Relaxed surfaces of ScPtSn (F-43m)

Miller indices refer to the conventional cell with roughly a = 6.4 Å. A slab's termination, or an adsorbate's site, needn't be the most stable one. Unless it was free, the lattice is the bulk crystal's, which may come from another functional.

A (111) slab (2 Pt, 2 Sc and 2 Sn atoms), relaxed in RPBE with the first 3 atoms held:
6
Lattice="4.575 0 0 -2.2875 3.9621 0 0 0 20.5032" pbc="T T F"
Sn 0 2.641 6.354
Pt 2.287 1.321 7.134
Sc 0 0 8.068
Sn 2.287 1.321 9.941
Pt 0 0 10.8
Sc 0 2.641 11.562

A (111) slab (2 Pt, 2 Sc and 2 Sn atoms), relaxed in RPBE with the first 3 atoms held:
6
Lattice="4.575 0 0 -2.2875 3.9621 0 0 0 20.5032" pbc="T T F"
Sc 0 2.641 6.399
Pt 0 0 7.134
Sn 2.287 1.321 8.068
Sc 0 0 9.887
Pt 2.287 1.321 10.864
Sn 0 2.641 11.63

A (111) slab with C added as an adsorbate (1 C, 6 Pt, 6 Sc and 6 Sn atoms), relaxed in RPBE with the first 9 atoms held:
19
Lattice="0 7.9241 0 -6.8625 3.9621 0 0 0 20.5032" pbc="T T F"
Sn -4.575 2.641 6.354
Sn 0 2.641 6.354
Sn -2.287 6.603 6.354
Pt -2.287 1.321 7.134
Pt -4.575 5.283 7.134
Pt 0 5.283 7.134
Sc 0 0 8.068
Sc -2.287 3.962 8.068
Sc -4.575 7.924 8.068
Sn -2.215 1.365 9.949
Sn -4.456 5.352 9.925
Sn -6.788 9.285 9.949
Pt -2.172 3.992 10.781
Pt -0.069 7.884 10.836
Pt -4.491 8.009 10.781
Sc -2.265 6.616 11.564
Sc -4.484 2.827 11.751
Sc -6.656 6.59 11.751
C -5.489 4.755 12.039

A (111) slab with C added as an adsorbate (1 C, 6 Pt, 6 Sc and 6 Sn atoms), relaxed in RPBE with the first 9 atoms held:
19
Lattice="0 7.9241 0 -6.8625 3.9621 0 0 0 20.5032" pbc="T T F"
Sc -4.575 2.641 6.399
Sc 0 2.641 6.399
Sc -2.287 6.603 6.399
Pt 0 0 7.134
Pt -2.287 3.962 7.134
Pt -4.575 7.924 7.134
Sn -2.287 1.321 8.068
Sn -4.575 5.283 8.068
Sn 0 5.283 8.068
Sc -2.26 3.939 9.875
Sc -4.581 7.96 9.875
Sc -0.11 7.861 9.975
Pt -4.397 5.386 10.75
Pt -0.037 5.153 10.919
Pt -2.418 9.277 10.919
Sn -2.254 6.623 11.738
C -5.813 4.568 11.83
Sn -0.149 2.527 12.032
Sn -4.749 10.494 12.032

A (111) slab with CH3 added as an adsorbate (1 C, 3 H, 6 Pt, 6 Sc and 6 Sn atoms), relaxed in RPBE with the first 9 atoms held:
22
Lattice="0 7.9241 0 -6.8625 3.9621 0 0 0 20.5032" pbc="T T F"
Sn -4.575 2.641 6.354
Sn 0 2.641 6.354
Sn -2.287 6.603 6.354
Pt -2.287 1.321 7.134
Pt -4.575 5.283 7.134
Pt 0 5.283 7.134
Sc 0 0 8.068
Sc -2.287 3.962 8.068
Sc -4.575 7.924 8.068
Sn -2.25 1.342 9.952
Sn 0 5.24 9.952
Sn -4.611 5.304 9.951
Pt -2.322 3.982 10.765
Pt -4.54 7.943 10.764
Pt 0.001 7.884 10.764
Sc -4.574 2.641 11.543
Sc -2.287 6.602 11.544
Sc -6.862 6.603 11.794
C -6.857 6.6 14.018
H -0.896 2.152 14.438
H -5.984 6.061 14.433
H -6.826 7.624 14.438

A (111) slab with CH3 added as an adsorbate (1 C, 3 H, 6 Pt, 6 Sc and 6 Sn atoms), relaxed in RPBE with the first 9 atoms held:
22
Lattice="0 7.9241 0 -6.8625 3.9621 0 0 0 20.5032" pbc="T T F"
Sn -4.575 2.641 6.354
Sn 0 2.641 6.354
Sn -2.287 6.603 6.354
Pt -2.287 1.321 7.134
Pt -4.575 5.283 7.134
Pt 0 5.283 7.134
Sc 0 0 8.068
Sc -2.287 3.962 8.068
Sc -4.575 7.924 8.068
Sn -2.288 1.342 9.903
Sn -4.552 5.269 9.933
Sn -0.023 5.269 9.933
Pt -6.856 3.962 10.798
Pt -4.582 7.924 10.798
Pt -2.288 3.98 10.956
Sc -2.287 6.627 11.533
Sc -0.009 2.635 11.572
Sc -4.566 10.559 11.571
C -2.292 3.318 13.122
H -3.132 2.66 13.462
H -1.435 2.688 13.474
H -2.308 4.166 13.822

A (111) slab with CH3 added as an adsorbate (1 C, 3 H, 6 Pt, 6 Sc and 6 Sn atoms), relaxed in RPBE with the first 9 atoms held:
22
Lattice="0 7.9241 0 -6.8625 3.9621 0 0 0 20.5032" pbc="T T F"
Sn -4.575 2.641 6.354
Sn 0 2.641 6.354
Sn -2.287 6.603 6.354
Pt -2.287 1.321 7.134
Pt -4.575 5.283 7.134
Pt 0 5.283 7.134
Sc 0 0 8.068
Sc -2.287 3.962 8.068
Sc -4.575 7.924 8.068
Sn -2.275 1.314 9.929
Sn -4.587 5.276 9.929
Sn 0 5.297 9.929
Pt -2.287 3.962 10.813
Pt -4.575 7.924 10.813
Pt 0 0 10.904
Sc -4.584 2.646 11.578
Sc 0 2.631 11.578
Sc -2.279 6.609 11.578
C 0 0 13.171
H -6.857 4.966 13.651
H -0.872 7.427 13.651
H -5.996 11.379 13.651
